Relaxed surfaces of CsSc4Se6 (P2/m)

Miller indices refer to the conventional cell with roughly a = 6.7 Å, b = 3.9 Å, c = 11.8 Å, beta = 90.0°. A slab's termination, or an adsorbate's site, needn't be the most stable one. Unless it was free, the lattice is the bulk crystal's, which may come from another functional.

A (001) slab (2 Cs, 8 Sc and 12 Se atoms), relaxed in r2SCAN:
22
Lattice="7.7409 0 0 3.7963 6.7461 0 0 0 28.2428" pbc="T T F"
Cs 11.525 6.739 8.519
Se 1.934 1.131 11.024
Se 5.764 1.131 11.017
Se 3.813 4.469 11.017
Se 7.683 4.492 10.98
Sc 7.711 2.269 12.414
Sc 5.759 5.607 12.414
Sc 9.596 5.611 12.417
Sc 3.847 2.25 12.455
Se 5.772 3.375 14.131
Se 9.636 3.379 14.121
Se 7.67 6.741 14.121
Se 11.534 6.744 14.112
Sc 1.921 1.123 15.788
Sc 5.798 1.104 15.829
Sc 3.806 4.512 15.829
Sc 7.71 4.508 15.826
Se 3.835 2.242 17.219
Se 7.745 2.242 17.226
Se 5.752 5.65 17.226
Se 9.623 5.627 17.262
Cs 5.781 3.38 19.724

A (001) slab with Cs beyond the crystal's formula (2 Cs, 4 Sc and 6 Se atoms), relaxed in r2SCAN:
12
Lattice="3.9073 0 0 0 6.6824 0 0 0 28.2428" pbc="T T F"
Cs 0 6.61 8.508
Se 0 2.239 10.993
Se 1.954 5.537 11.031
Sc 1.954 1.131 12.446
Sc 0 4.432 12.496
Se 0 0 14.121
Se 1.954 3.341 14.121
Sc 0 2.251 15.747
Sc 1.954 5.552 15.797
Se 1.954 1.145 17.212
Se 0 4.443 17.25
Cs 0 0.072 19.735
